Relaxed structures from a DFT study of H at the Σ7 (321)[-111] symmetric tilt grain boundary in bcc Mo

They can include metastable forms and reference structures, such as a clean host or a free molecule. Learned potentials proposed many of the starting structures, and made any amorphous part.

A periodic cell (HMo150), relaxed in r2SCAN with the first 20 atoms held:
151
Lattice="7.2764 6.8065 0 -6.3669 6.8065 0 0 0 25.7458" pbc="T T T"
Mo -0.894 1.156 0.536
Mo -4.533 7.961 0.536
Mo -1.804 7.962 0.536
Mo 0.925 7.962 0.536
Mo 3.654 7.962 0.536
Mo -1.869 3.673 0.943
Mo 0.859 3.672 0.943
Mo 3.588 3.673 0.943
Mo -0.05 10.479 0.943
Mo 2.678 10.479 0.943
Mo 0.036 1.312 23.963
Mo -3.602 8.119 23.963
Mo -0.873 8.119 23.963
Mo 1.855 8.119 23.963
Mo 4.584 8.119 23.963
Mo -2.767 5.698 24.999
Mo -0.039 5.698 24.999
Mo 2.69 5.698 24.999
Mo 5.419 5.698 24.999
Mo 1.78 12.504 24.999
Mo -5.47 6.002 2.042
Mo -2.741 6.002 2.041
Mo -0.012 6.002 2.042
Mo 2.716 6.002 2.041
Mo 5.445 6.001 2.042
Mo -0.017 1.692 2.894
Mo -3.655 8.498 2.894
Mo -0.926 8.499 2.895
Mo 1.803 8.499 2.895
Mo 4.531 8.498 2.895
Mo -3.644 4.079 3.634
Mo -0.915 4.079 3.633
Mo 1.814 4.079 3.633
Mo -1.824 10.885 3.634
Mo 0.904 10.885 3.634
Mo -4.572 6.516 4.535
Mo -1.843 6.516 4.534
Mo 0.886 6.516 4.533
Mo 3.615 6.515 4.535
Mo 6.343 6.515 4.535
Mo -1.841 2.152 5.369
Mo 0.889 2.152 5.368
Mo -2.75 8.959 5.368
Mo -0.022 8.959 5.369
Mo 2.707 8.959 5.369
Mo -2.741 4.571 6.187
Mo -0.01 4.572 6.185
Mo 2.718 4.572 6.186
Mo -0.921 11.378 6.187
Mo 1.808 11.377 6.188
Mo -0.015 0.209 7.046
Mo -3.653 7.016 7.045
Mo -0.924 7.016 7.043
Mo 1.805 7.017 7.045
Mo 4.533 7.015 7.045
Mo -0.921 2.637 7.909
Mo 1.807 2.635 7.908
Mo -1.834 9.443 7.913
Mo 0.895 9.443 7.914
Mo 3.624 9.442 7.915
Mo -4.555 5.048 8.694
Mo 3.633 5.048 8.693
Mo -1.827 5.051 8.687
Mo 0.906 5.054 8.687
Mo -0.006 11.855 8.695
Mo -5.458 7.511 9.56
Mo -2.731 7.516 9.555
Mo -0.004 7.517 9.559
Mo 2.726 7.515 9.561
Mo 5.456 7.515 9.562
Mo -2.734 3.09 10.506
Mo 0.022 3.094 10.479
Mo 2.742 3.087 10.523
Mo -0.904 9.893 10.528
Mo 1.823 9.893 10.524
Mo -3.672 5.499 11.087
Mo -0.945 5.513 11.076
Mo 1.785 5.505 11.079
Mo 4.513 5.504 11.088
Mo 0.875 12.299 11.089
Mo -0.89 1.105 12.117
Mo -4.496 7.91 12.114
Mo -1.782 7.926 12.125
Mo 0.945 7.922 12.12
Mo 3.669 7.928 12.131
H -0.493 2.96 12.475
Mo -2.748 5.656 13.412
Mo -0.02 5.672 13.406
Mo 2.706 5.652 13.403
Mo 5.435 5.657 13.411
Mo 1.797 12.472 13.412
Mo -2.685 9.945 13.821
Mo 2.749 9.95 13.825
Mo 0.036 9.95 13.818
Mo 0.969 3.133 13.852
Mo -1.829 3.16 13.886
Mo -4.543 7.616 14.919
Mo -1.816 7.615 14.921
Mo 0.909 7.612 14.914
Mo 3.634 7.606 14.922
Mo 6.362 7.611 14.93
Mo -3.636 5.123 15.777
Mo -0.902 5.121 15.776
Mo 1.827 5.115 15.77
Mo 4.554 5.119 15.774
Mo 0.916 11.927 15.773
Mo -0.002 2.731 16.523
Mo 2.728 2.731 16.518
Mo -0.912 9.539 16.513
Mo 1.814 9.54 16.514
Mo 4.54 9.54 16.513
Mo -5.442 7.102 17.417
Mo -2.714 7.101 17.416
Mo 0.016 7.101 17.413
Mo 2.743 7.102 17.413
Mo 5.472 7.101 17.416
Mo -1.806 4.66 18.251
Mo 0.925 4.66 18.251
Mo 3.652 4.659 18.25
Mo 0.014 11.466 18.251
Mo 2.741 11.466 18.253
Mo -0.906 2.241 19.068
Mo 1.825 2.24 19.07
Mo -1.813 9.046 19.068
Mo 0.914 9.046 19.068
Mo 3.642 9.046 19.07
Mo -3.628 6.604 19.927
Mo -0.9 6.603 19.927
Mo 1.828 6.603 19.926
Mo 4.556 6.603 19.927
Mo 0.919 13.41 19.927
Mo -2.718 4.175 20.796
Mo 0.011 4.174 20.795
Mo 2.74 4.174 20.795
Mo -0.898 10.981 20.795
Mo 1.83 10.982 20.795
Mo 0.913 1.765 21.576
Mo -2.725 8.571 21.575
Mo 0.004 8.571 21.575
Mo 2.732 8.571 21.574
Mo 5.461 8.57 21.576
Mo -4.549 6.102 22.439
Mo -1.82 6.102 22.439
Mo 0.909 6.102 22.438
Mo 3.637 6.101 22.438
Mo 6.366 6.101 22.439
Mo -0.917 3.726 23.409
Mo 1.811 3.725 23.409
Mo -1.827 10.532 23.409
Mo 0.902 10.532 23.408
Mo 3.63 10.532 23.408

A periodic cell (HMo150), relaxed in r2SCAN with the first 20 atoms held:
151
Lattice="7.2764 6.8065 0 -6.3669 6.8065 0 0 0 25.7458" pbc="T T T"
Mo -0.894 1.156 0.536
Mo -4.533 7.961 0.536
Mo -1.804 7.962 0.536
Mo 0.925 7.962 0.536
Mo 3.654 7.962 0.536
Mo -1.869 3.673 0.943
Mo 0.859 3.672 0.943
Mo 3.588 3.673 0.943
Mo -0.05 10.479 0.943
Mo 2.678 10.479 0.943
Mo 0.036 1.312 23.963
Mo -3.602 8.119 23.963
Mo -0.873 8.119 23.963
Mo 1.855 8.119 23.963
Mo 4.584 8.119 23.963
Mo -2.767 5.698 24.999
Mo -0.039 5.698 24.999
Mo 2.69 5.698 24.999
Mo 5.419 5.698 24.999
Mo 1.78 12.504 24.999
Mo -5.471 6 2.041
Mo -2.742 6 2.041
Mo -0.013 6.001 2.041
Mo 2.716 6 2.04
Mo 5.445 6 2.041
Mo -0.017 1.69 2.893
Mo -3.655 8.496 2.893
Mo -0.926 8.496 2.894
Mo 1.802 8.496 2.895
Mo 4.531 8.497 2.895
Mo -3.645 4.077 3.632
Mo -0.916 4.076 3.632
Mo 1.813 4.076 3.632
Mo -1.825 10.883 3.632
Mo 0.904 10.883 3.633
Mo -4.572 6.512 4.534
Mo -1.844 6.512 4.533
Mo 0.885 6.513 4.532
Mo 3.614 6.512 4.533
Mo 6.343 6.512 4.534
Mo -1.842 2.148 5.367
Mo 0.887 2.148 5.367
Mo -2.75 8.954 5.365
Mo -0.022 8.955 5.368
Mo 2.706 8.955 5.369
Mo -2.741 4.567 6.186
Mo -0.011 4.567 6.184
Mo 2.718 4.568 6.183
Mo -0.921 11.373 6.185
Mo 1.807 11.373 6.187
Mo -0.016 0.203 7.043
Mo -3.654 7.01 7.043
Mo -0.924 7.011 7.041
Mo 1.804 7.012 7.043
Mo 4.532 7.012 7.044
Mo -0.923 2.631 7.909
Mo 1.81 2.628 7.902
Mo -1.833 9.436 7.909
Mo 0.893 9.437 7.913
Mo 3.623 9.438 7.914
Mo -4.556 5.041 8.694
Mo -1.828 5.045 8.689
Mo 0.905 5.049 8.684
Mo 3.634 5.046 8.688
Mo -0.008 11.849 8.694
Mo -5.457 7.504 9.552
Mo -2.727 7.505 9.554
Mo -0.004 7.511 9.558
Mo 2.723 7.508 9.559
Mo 5.452 7.51 9.563
Mo -2.732 3.08 10.517
Mo -0.001 3.099 10.462
Mo 2.759 3.086 10.493
Mo -0.901 9.892 10.523
Mo 1.82 9.889 10.526
Mo -3.672 5.489 11.087
Mo -0.945 5.493 11.086
Mo 1.783 5.496 11.079
Mo 4.508 5.496 11.085
Mo 0.874 12.302 11.089
Mo -0.921 1.08 12.125
Mo -4.475 7.906 12.111
Mo -1.775 7.925 12.124
Mo 0.943 7.918 12.119
Mo 3.663 7.919 12.127
H 0.505 2.413 12.216
Mo -2.753 5.664 13.412
Mo -0.022 5.662 13.416
Mo 2.709 5.654 13.404
Mo 5.43 5.651 13.412
Mo 1.792 12.474 13.413
Mo -2.69 9.946 13.831
Mo 0.032 9.949 13.819
Mo 2.758 9.955 13.822
Mo -1.824 3.15 13.855
Mo 0.932 3.16 13.928
Mo -4.547 7.617 14.925
Mo -1.818 7.62 14.923
Mo 0.911 7.617 14.916
Mo 3.638 7.61 14.92
Mo 6.363 7.613 14.928
Mo -3.634 5.124 15.775
Mo -0.908 5.128 15.78
Mo 1.828 5.127 15.78
Mo 4.554 5.12 15.777
Mo 0.915 11.927 15.773
Mo -0.003 2.737 16.523
Mo 2.731 2.733 16.528
Mo -0.914 9.54 16.515
Mo 1.815 9.541 16.513
Mo 4.542 9.543 16.511
Mo -5.444 7.104 17.42
Mo -2.716 7.105 17.418
Mo 0.015 7.106 17.416
Mo 2.744 7.107 17.416
Mo 5.472 7.104 17.416
Mo -1.808 4.662 18.254
Mo 0.923 4.664 18.254
Mo 3.653 4.663 18.254
Mo 0.014 11.467 18.252
Mo 2.741 11.467 18.252
Mo -0.908 2.243 19.071
Mo 1.823 2.243 19.072
Mo -1.813 9.049 19.072
Mo 0.914 9.049 19.069
Mo 3.642 9.047 19.069
Mo -3.629 6.605 19.928
Mo -0.901 6.605 19.928
Mo 1.828 6.605 19.928
Mo 4.556 6.604 19.928
Mo 0.918 13.411 19.928
Mo -2.719 4.177 20.797
Mo 0.01 4.176 20.798
Mo 2.739 4.176 20.797
Mo -0.898 10.982 20.797
Mo 1.83 10.982 20.796
Mo 0.913 1.766 21.577
Mo -2.725 8.572 21.577
Mo 0.004 8.572 21.576
Mo 2.732 8.573 21.575
Mo 5.461 8.572 21.575
Mo -4.549 6.102 22.439
Mo -1.821 6.102 22.439
Mo 0.908 6.103 22.439
Mo 3.637 6.102 22.439
Mo 6.366 6.102 22.439
Mo -0.918 3.726 23.409
Mo 1.811 3.726 23.41
Mo -1.827 10.532 23.409
Mo 0.901 10.532 23.41
Mo 3.63 10.532 23.409

A periodic cell (HMo150), relaxed in r2SCAN with the first 20 atoms held:
151
Lattice="7.2764 6.8065 0 -6.3669 6.8065 0 0 0 25.7458" pbc="T T T"
Mo -0.894 1.156 0.536
Mo -4.533 7.961 0.536
Mo -1.804 7.962 0.536
Mo 0.925 7.962 0.536
Mo 3.654 7.962 0.536
Mo -1.869 3.673 0.943
Mo 0.859 3.672 0.943
Mo 3.588 3.673 0.943
Mo -0.05 10.479 0.943
Mo 2.678 10.479 0.943
Mo 0.036 1.312 23.963
Mo -3.602 8.119 23.963
Mo -0.873 8.119 23.963
Mo 1.855 8.119 23.963
Mo 4.584 8.119 23.963
Mo -2.767 5.698 24.999
Mo -0.039 5.698 24.999
Mo 2.69 5.698 24.999
Mo 5.419 5.698 24.999
Mo 1.78 12.504 24.999
Mo -5.472 6.003 2.042
Mo -2.743 6.003 2.042
Mo -0.014 6.004 2.042
Mo 2.715 6.003 2.042
Mo 5.444 6.003 2.042
Mo -0.018 1.695 2.894
Mo -3.656 8.501 2.894
Mo -0.928 8.501 2.894
Mo 1.801 8.502 2.894
Mo 4.53 8.502 2.895
Mo -3.646 4.082 3.634
Mo -0.918 4.082 3.634
Mo 1.812 4.081 3.633
Mo -1.826 10.888 3.633
Mo 0.903 10.888 3.633
Mo -4.574 6.519 4.535
Mo -1.845 6.519 4.535
Mo 0.883 6.519 4.534
Mo 3.612 6.52 4.534
Mo 6.341 6.52 4.535
Mo -1.843 2.156 5.369
Mo 0.885 2.156 5.369
Mo -2.752 8.963 5.368
Mo -0.023 8.963 5.368
Mo 2.704 8.963 5.369
Mo -2.743 4.576 6.188
Mo -0.014 4.575 6.187
Mo 2.716 4.577 6.185
Mo -0.922 11.383 6.185
Mo 1.806 11.383 6.187
Mo -0.018 0.215 7.045
Mo -3.655 7.02 7.045
Mo -0.928 7.02 7.044
Mo 1.801 7.022 7.044
Mo 4.53 7.023 7.045
Mo -0.928 2.642 7.917
Mo 1.803 2.641 7.91
Mo -1.833 9.447 7.907
Mo 0.891 9.448 7.914
Mo 3.62 9.45 7.915
Mo -4.558 5.052 8.693
Mo -1.83 5.052 8.695
Mo 0.897 5.057 8.686
Mo 3.634 5.06 8.684
Mo -0.009 11.861 8.691
Mo -5.465 7.516 9.556
Mo -2.733 7.516 9.557
Mo -0.01 7.524 9.557
Mo 2.718 7.521 9.561
Mo 5.451 7.524 9.563
Mo -2.736 3.09 10.528
Mo -0.01 3.098 10.516
Mo 2.765 3.098 10.475
Mo -0.901 9.901 10.525
Mo 1.819 9.898 10.532
Mo -3.682 5.501 11.086
Mo -0.952 5.508 11.087
Mo 1.783 5.521 11.072
Mo 4.508 5.511 11.077
Mo 0.869 12.317 11.085
H 1.416 2.973 11.933
Mo -0.903 1.099 12.14
Mo -4.512 7.917 12.133
Mo -1.791 7.93 12.122
Mo 0.937 7.922 12.125
Mo 3.666 7.923 12.126
Mo 5.429 5.641 13.403
Mo -2.757 5.658 13.408
Mo -0.023 5.654 13.41
Mo 2.709 5.654 13.402
Mo 1.79 12.45 13.409
Mo -1.796 3.137 13.832
Mo 0.036 9.938 13.824
Mo 2.765 9.941 13.822
Mo 0.924 3.149 13.896
Mo -2.67 9.94 13.854
Mo -4.549 7.609 14.918
Mo -1.815 7.608 14.919
Mo 0.916 7.608 14.92
Mo 3.642 7.603 14.917
Mo 6.367 7.599 14.922
Mo -3.632 5.114 15.771
Mo -0.907 5.118 15.774
Mo 1.826 5.114 15.773
Mo 4.555 5.111 15.773
Mo 0.916 11.917 15.773
Mo -0.003 2.727 16.515
Mo 2.73 2.723 16.524
Mo -0.911 9.53 16.518
Mo 1.817 9.532 16.514
Mo 4.545 9.532 16.513
Mo -5.442 7.094 17.416
Mo -2.715 7.096 17.415
Mo 0.016 7.096 17.415
Mo 2.745 7.096 17.414
Mo 5.474 7.095 17.413
Mo 2.743 11.46 18.25
Mo -1.805 4.654 18.251
Mo 0.923 4.654 18.251
Mo 3.653 4.654 18.251
Mo 0.015 11.459 18.25
Mo -0.906 2.235 19.069
Mo 1.823 2.236 19.069
Mo -1.812 9.041 19.07
Mo 0.916 9.041 19.068
Mo 3.644 9.04 19.067
Mo -3.628 6.599 19.926
Mo -0.9 6.599 19.926
Mo 1.829 6.599 19.927
Mo 4.557 6.598 19.927
Mo 0.92 13.405 19.926
Mo -2.718 4.172 20.795
Mo 0.011 4.171 20.796
Mo 2.74 4.171 20.795
Mo -0.898 10.977 20.795
Mo 1.831 10.977 20.794
Mo 0.914 1.761 21.575
Mo -2.725 8.568 21.575
Mo 0.004 8.568 21.575
Mo 2.733 8.568 21.575
Mo 5.462 8.568 21.573
Mo -4.549 6.099 22.438
Mo -1.82 6.099 22.439
Mo 0.909 6.099 22.439
Mo 3.638 6.1 22.439
Mo 6.366 6.099 22.439
Mo -0.917 3.724 23.408
Mo 1.812 3.724 23.409
Mo -1.827 10.531 23.409
Mo 0.902 10.531 23.409
Mo 3.63 10.531 23.408

A periodic cell (HMo150), relaxed in r2SCAN with the first 20 atoms held:
151
Lattice="7.2764 6.8065 0 -6.3669 6.8065 0 0 0 25.7458" pbc="T T T"
Mo -0.894 1.156 0.536
Mo -4.533 7.961 0.536
Mo -1.804 7.962 0.536
Mo 0.925 7.962 0.536
Mo 3.654 7.962 0.536
Mo -1.869 3.673 0.943
Mo 0.859 3.672 0.943
Mo 3.588 3.673 0.943
Mo -0.05 10.479 0.943
Mo 2.678 10.479 0.943
Mo 0.036 1.312 23.963
Mo -3.602 8.119 23.963
Mo -0.873 8.119 23.963
Mo 1.855 8.119 23.963
Mo 4.584 8.119 23.963
Mo -2.767 5.698 24.999
Mo -0.039 5.698 24.999
Mo 2.69 5.698 24.999
Mo 5.419 5.698 24.999
Mo 1.78 12.504 24.999
Mo -5.472 5.998 2.042
Mo -2.743 5.998 2.042
Mo -0.014 5.998 2.041
Mo 2.715 5.998 2.042
Mo 5.443 5.998 2.042
Mo -0.018 1.685 2.895
Mo -3.657 8.493 2.895
Mo -0.928 8.492 2.895
Mo 1.801 8.492 2.896
Mo 4.53 8.492 2.897
Mo -3.647 4.072 3.633
Mo -0.918 4.072 3.634
Mo 1.811 4.072 3.634
Mo -1.827 10.878 3.634
Mo 0.902 10.878 3.634
Mo -4.575 6.506 4.536
Mo -1.847 6.507 4.534
Mo 0.882 6.507 4.535
Mo 3.61 6.506 4.536
Mo 6.34 6.506 4.536
Mo -1.844 2.14 5.369
Mo 0.884 2.141 5.369
Mo -2.753 8.948 5.369
Mo -0.025 8.948 5.369
Mo 2.703 8.947 5.371
Mo -2.744 4.558 6.189
Mo -0.016 4.558 6.186
Mo 2.713 4.559 6.189
Mo -0.925 11.366 6.188
Mo 1.804 11.365 6.188
Mo -0.019 0.194 7.047
Mo -3.657 7.002 7.045
Mo -0.929 7.002 7.045
Mo 1.8 7.002 7.048
Mo 4.527 7.002 7.048
Mo -0.928 2.62 7.911
Mo 1.802 2.62 7.908
Mo -1.837 9.427 7.911
Mo 0.89 9.428 7.915
Mo 3.619 9.429 7.914
Mo -4.561 5.032 8.697
Mo -1.836 5.036 8.689
Mo 0.896 5.037 8.691
Mo 3.628 5.034 8.696
Mo -0.013 11.839 8.697
Mo -5.462 7.491 9.557
Mo -2.735 7.497 9.557
Mo -0.01 7.498 9.562
Mo 2.719 7.495 9.567
Mo 5.449 7.498 9.561
Mo -2.734 3.074 10.52
Mo -0.006 3.06 10.491
Mo 2.74 3.067 10.504
Mo -0.91 9.879 10.524
Mo 1.816 9.879 10.524
Mo -3.677 5.482 11.094
Mo -0.965 5.501 11.083
Mo 1.792 5.485 11.089
Mo 4.511 5.482 11.094
Mo 0.869 12.289 11.093
H 0.366 4.33 12.041
Mo -0.887 1.103 12.119
Mo -4.52 7.918 12.113
Mo -1.796 7.924 12.123
Mo 0.94 7.923 12.124
Mo 3.671 7.919 12.121
Mo -2.755 5.676 13.419
Mo -0.032 5.703 13.438
Mo 2.714 5.687 13.422
Mo 5.435 5.672 13.416
Mo 1.795 12.481 13.414
Mo -1.797 3.147 13.837
Mo 0.956 3.144 13.821
Mo -2.685 9.959 13.806
Mo 0.042 9.961 13.804
Mo 2.765 9.958 13.807
Mo -4.536 7.63 14.917
Mo -1.81 7.636 14.922
Mo 0.918 7.64 14.924
Mo 3.646 7.629 14.921
Mo 6.378 7.633 14.917
Mo -3.628 5.134 15.774
Mo -0.9 5.132 15.779
Mo 1.831 5.133 15.773
Mo 4.56 5.131 15.775
Mo 0.922 11.938 15.772
Mo 0.005 2.745 16.514
Mo 2.729 2.747 16.511
Mo -0.91 9.555 16.512
Mo 1.822 9.555 16.513
Mo 4.551 9.554 16.509
Mo -5.437 7.114 17.414
Mo -2.708 7.115 17.415
Mo 0.02 7.114 17.416
Mo 2.749 7.115 17.415
Mo 5.479 7.115 17.413
Mo 3.656 4.672 18.249
Mo 0.018 11.478 18.249
Mo 2.747 11.477 18.25
Mo -1.802 4.67 18.251
Mo 0.927 4.671 18.25
Mo -0.901 2.25 19.066
Mo 1.829 2.251 19.067
Mo -1.81 9.057 19.067
Mo 0.918 9.057 19.067
Mo 3.647 9.056 19.067
Mo -3.626 6.613 19.926
Mo -0.897 6.613 19.927
Mo 1.832 6.612 19.926
Mo 4.561 6.612 19.925
Mo 0.923 13.419 19.925
Mo -2.714 4.182 20.794
Mo 0.014 4.181 20.794
Mo 2.743 4.182 20.794
Mo -0.895 10.988 20.793
Mo 1.833 10.988 20.793
Mo 0.915 1.771 21.575
Mo -2.723 8.577 21.575
Mo 0.006 8.578 21.575
Mo 2.735 8.577 21.574
Mo 5.463 8.577 21.575
Mo -4.547 6.106 22.437
Mo -1.818 6.106 22.437
Mo 0.911 6.106 22.437
Mo 3.64 6.105 22.437
Mo 6.368 6.105 22.437
Mo -0.917 3.727 23.407
Mo 1.812 3.727 23.407
Mo -1.826 10.534 23.408
Mo 0.902 10.534 23.407
Mo 3.631 10.534 23.407

A periodic cell (HMo150), relaxed in r2SCAN with the first 20 atoms held:
151
Lattice="7.2764 6.8065 0 -6.3669 6.8065 0 0 0 25.7458" pbc="T T T"
Mo -0.894 1.156 0.536
Mo -4.533 7.961 0.536
Mo -1.804 7.962 0.536
Mo 0.925 7.962 0.536
Mo 3.654 7.962 0.536
Mo -1.869 3.673 0.943
Mo 0.859 3.672 0.943
Mo 3.588 3.673 0.943
Mo -0.05 10.479 0.943
Mo 2.678 10.479 0.943
Mo 0.036 1.312 23.963
Mo -3.602 8.119 23.963
Mo -0.873 8.119 23.963
Mo 1.855 8.119 23.963
Mo 4.584 8.119 23.963
Mo -2.767 5.698 24.999
Mo -0.039 5.698 24.999
Mo 2.69 5.698 24.999
Mo 5.419 5.698 24.999
Mo 1.78 12.504 24.999
Mo -5.474 5.999 2.043
Mo -2.745 5.998 2.043
Mo -0.016 5.999 2.042
Mo 2.713 5.999 2.043
Mo 5.441 5.999 2.043
Mo -0.019 1.687 2.896
Mo -3.658 8.494 2.896
Mo -0.93 8.493 2.896
Mo 1.799 8.493 2.897
Mo 4.528 8.493 2.897
Mo -3.649 4.073 3.635
Mo -0.92 4.073 3.636
Mo 1.809 4.073 3.635
Mo -1.829 10.879 3.635
Mo 0.899 10.879 3.635
Mo -4.578 6.508 4.537
Mo -1.85 6.508 4.536
Mo 0.879 6.508 4.536
Mo 3.608 6.508 4.537
Mo 6.337 6.507 4.537
Mo -1.847 2.142 5.37
Mo 0.882 2.143 5.371
Mo -0.029 8.95 5.371
Mo 2.7 8.949 5.371
Mo -2.757 8.95 5.371
Mo -2.748 4.56 6.19
Mo -0.02 4.56 6.189
Mo 2.709 4.561 6.189
Mo -0.929 11.368 6.188
Mo 1.8 11.367 6.189
Mo -0.023 0.197 7.048
Mo -3.662 7.005 7.048
Mo -0.934 7.004 7.047
Mo 1.795 7.003 7.048
Mo 4.524 7.004 7.048
Mo -0.932 2.622 7.915
Mo 1.796 2.623 7.916
Mo -1.844 9.43 7.915
Mo 0.885 9.43 7.915
Mo 3.614 9.43 7.914
Mo -4.566 5.036 8.698
Mo -1.84 5.037 8.692
Mo 0.891 5.038 8.697
Mo 3.624 5.034 8.695
Mo -0.017 11.841 8.697
Mo -5.467 7.495 9.561
Mo -2.741 7.502 9.561
Mo -0.017 7.502 9.561
Mo 2.713 7.498 9.565
Mo 5.447 7.499 9.561
Mo -2.745 3.071 10.51
Mo -0.003 3.072 10.514
Mo 2.724 3.078 10.522
Mo -0.915 9.881 10.527
Mo 1.81 9.88 10.525
Mo -3.684 5.478 11.097
Mo -0.962 5.493 11.085
Mo 1.786 5.499 11.08
Mo 4.506 5.485 11.091
Mo 0.865 12.287 11.094
Mo -0.893 1.086 12.114
Mo -4.525 7.915 12.118
Mo -1.803 7.922 12.122
Mo 0.932 7.915 12.124
Mo 3.662 7.916 12.121
H -0.366 3.921 12.489
Mo -2.766 5.686 13.421
Mo -0.027 5.692 13.416
Mo 2.706 5.666 13.407
Mo 5.436 5.666 13.412
Mo 1.794 12.475 13.415
Mo 0.982 3.13 13.818
Mo -1.788 3.151 13.814
Mo -2.678 9.948 13.806
Mo 0.048 9.955 13.804
Mo 2.772 9.958 13.804
Mo -4.529 7.621 14.923
Mo -1.801 7.63 14.92
Mo 0.928 7.635 14.921
Mo 3.652 7.627 14.914
Mo 6.38 7.628 14.915
Mo -3.625 5.128 15.774
Mo -0.897 5.132 15.777
Mo 1.832 5.13 15.767
Mo 4.56 5.128 15.771
Mo 0.922 11.933 15.771
Mo 0.006 2.743 16.51
Mo 2.735 2.742 16.51
Mo -0.904 9.55 16.511
Mo 1.826 9.55 16.511
Mo 4.553 9.55 16.505
Mo -5.434 7.111 17.413
Mo -2.704 7.111 17.416
Mo 0.025 7.112 17.414
Mo 2.754 7.111 17.412
Mo 5.481 7.112 17.409
Mo -1.798 4.668 18.249
Mo 0.931 4.668 18.248
Mo 3.658 4.669 18.246
Mo 0.02 11.475 18.248
Mo 2.749 11.474 18.248
Mo -0.899 2.248 19.064
Mo 1.831 2.248 19.065
Mo -1.808 9.055 19.066
Mo 0.922 9.054 19.065
Mo 3.65 9.053 19.065
Mo -3.624 6.611 19.925
Mo -0.894 6.61 19.925
Mo 1.834 6.61 19.924
Mo 4.563 6.61 19.924
Mo 0.924 13.417 19.924
Mo -2.712 4.18 20.792
Mo 0.017 4.179 20.793
Mo 2.745 4.18 20.792
Mo -0.893 10.986 20.792
Mo 1.835 10.986 20.792
Mo 0.917 1.77 21.574
Mo -2.722 8.576 21.574
Mo 0.007 8.576 21.574
Mo 2.736 8.575 21.573
Mo 5.465 8.575 21.574
Mo -4.546 6.105 22.436
Mo -1.817 6.105 22.436
Mo 0.912 6.105 22.436
Mo 3.64 6.104 22.437
Mo 6.369 6.104 22.436
Mo -0.916 3.727 23.407
Mo 1.813 3.727 23.407
Mo -1.826 10.534 23.407
Mo 0.903 10.534 23.406
Mo 3.632 10.534 23.406
